Relaxed structures: Sc2VRh5B2

In Sc2VRh5B2, one V atom in 4 was replaced by Zr, Nb or Mo. All runs used one cell of 40 atoms, in which the atoms and the lattice relaxed.

Sc2VRh5B2 (P4/mbm), spin-polarized, relaxed in HSE06 (doubtful):
{"group": "P4/mbm", "cell": {"a": 9.357, "c": 3.016}, "sites": [["B", "4g", 0.1238, 0.3762, 0], ["Rh", "2c", 0, 0.5, 0.5], ["Rh", "8j", 0.0707, 0.2204, 0.5], ["Sc", "4g", 0.1757, 0.6757, 0], ["V", "2a", 0, 0, 0]]}

Zr substituting for V in Sc2VRh5B2 (P4/mbm), 1 in 4, spin-polarized, relaxed in PBEsol:
{"group": "P4/m", "cell": {"a": 9.189, "c": 6.233}, "sites": [["B", "4j", 0.1198, 0.3724, 0], ["B", "4k", 0.1254, 0.3842, 0.5], ["Rh", "4i", 0, 0.5, 0.2476], ["Rh", "8l", 0.0725, 0.2188, 0.2629], ["Rh", "8l", 0.2841, 0.4297, 0.2472], ["Sc", "4j", 0.1764, 0.6728, 0], ["Sc", "4k", 0.1768, 0.672, 0.5], ["V", "1b", 0, 0, 0.5], ["V", "1c", 0.5, 0.5, 0], ["V", "1d", 0.5, 0.5, 0.5], ["Zr", "1a", 0, 0, 0]]}

Nb substituting for V in Sc2VRh5B2 (P4/mbm), 1 in 4, spin-polarized, relaxed in r2SCAN:
{"group": "P4/m", "cell": {"a": 9.345, "c": 6.133}, "sites": [["B", "4j", 0.1242, 0.3772, 0], ["B", "4k", 0.1256, 0.3809, 0.5], ["Nb", "1a", 0, 0, 0], ["Rh", "4i", 0, 0.5, 0.2497], ["Rh", "8l", 0.0721, 0.221, 0.2515], ["Rh", "8l", 0.2813, 0.4298, 0.2504], ["Sc", "4j", 0.1772, 0.673, 0], ["Sc", "4k", 0.1753, 0.6757, 0.5], ["V", "1b", 0, 0, 0.5], ["V", "1c", 0.5, 0.5, 0], ["V", "1d", 0.5, 0.5, 0.5]]}

Nb substituting for V in Sc2VRh5B2 (P4/mbm), 1 in 4, spin-polarized, relaxed in PBEsol:
{"group": "P4/m", "cell": {"a": 9.2, "c": 6.191}, "sites": [["B", "4j", 0.1216, 0.3763, 0], ["B", "4k", 0.125, 0.3826, 0.5], ["Nb", "1a", 0, 0, 0], ["Rh", "4i", 0, 0.5, 0.2494], ["Rh", "8l", 0.0725, 0.2185, 0.2558], ["Rh", "8l", 0.2839, 0.4297, 0.2483], ["Sc", "4j", 0.1758, 0.6738, 0], ["Sc", "4k", 0.1762, 0.6738, 0.5], ["V", "1b", 0, 0, 0.5], ["V", "1c", 0.5, 0.5, 0], ["V", "1d", 0.5, 0.5, 0.5]]}

Nb substituting for V in Sc2VRh5B2 (P4/mbm), 1 in 4, spin-polarized, relaxed in HSE06:
{"group": "P4/m", "cell": {"a": 9.349, "c": 6.094}, "sites": [["B", "4j", 0.1249, 0.378, 0], ["B", "4k", 0.1267, 0.3806, 0.5], ["Nb", "1a", 0, 0, 0], ["Rh", "4i", 0, 0.5, 0.2505], ["Rh", "8l", 0.0707, 0.221, 0.2501], ["Rh", "8l", 0.2794, 0.429, 0.2492], ["Sc", "4j", 0.177, 0.673, 0], ["Sc", "4k", 0.1759, 0.6756, 0.5], ["V", "1b", 0, 0, 0.5], ["V", "1c", 0.5, 0.5, 0], ["V", "1d", 0.5, 0.5, 0.5]]}

Mo substituting for V in Sc2VRh5B2 (P4/mbm), 1 in 4, spin-polarized, relaxed in r2SCAN:
{"group": "P4/m", "cell": {"a": 9.311, "c": 6.154}, "sites": [["B", "4j", 0.1245, 0.379, 0], ["B", "4k", 0.1242, 0.3785, 0.5], ["Mo", "1a", 0, 0, 0], ["Rh", "4i", 0, 0.5, 0.2504], ["Rh", "8l", 0.0717, 0.2198, 0.2479], ["Rh", "8l", 0.2812, 0.4291, 0.2513], ["Sc", "4j", 0.1771, 0.6731, 0], ["Sc", "4k", 0.1748, 0.6762, 0.5], ["V", "1b", 0, 0, 0.5], ["V", "1c", 0.5, 0.5, 0], ["V", "1d", 0.5, 0.5, 0.5]]}

Mo substituting for V in Sc2VRh5B2 (P4/mbm), 1 in 4, spin-polarized, relaxed in PBEsol:
{"group": "P4/m", "cell": {"a": 9.195, "c": 6.179}, "sites": [["B", "4j", 0.1229, 0.3789, 0], ["B", "4k", 0.124, 0.3799, 0.5], ["Mo", "1a", 0, 0, 0], ["Rh", "4i", 0, 0.5, 0.2506], ["Rh", "8l", 0.0725, 0.2186, 0.2508], ["Rh", "8l", 0.2837, 0.4297, 0.2497], ["Sc", "4j", 0.1756, 0.6743, 0], ["Sc", "4k", 0.1755, 0.6751, 0.5], ["V", "1b", 0, 0, 0.5], ["V", "1c", 0.5, 0.5, 0], ["V", "1d", 0.5, 0.5, 0.5]]}

Mo substituting for V in Sc2VRh5B2 (P4/mbm), 1 in 4, spin-polarized, relaxed in HSE06 (doubtful):
{"group": "P4/m", "cell": {"a": 9.331, "c": 6.096}, "sites": [["B", "4j", 0.1256, 0.3796, 0], ["B", "4k", 0.1251, 0.378, 0.5], ["Mo", "1a", 0, 0, 0], ["Rh", "4i", 0, 0.5, 0.2507], ["Rh", "8l", 0.0702, 0.2198, 0.2466], ["Rh", "8l", 0.2793, 0.4285, 0.2507], ["Sc", "4j", 0.1774, 0.6729, 0], ["Sc", "4k", 0.1756, 0.6757, 0.5], ["V", "1b", 0, 0, 0.5], ["V", "1c", 0.5, 0.5, 0], ["V", "1d", 0.5, 0.5, 0.5]]}
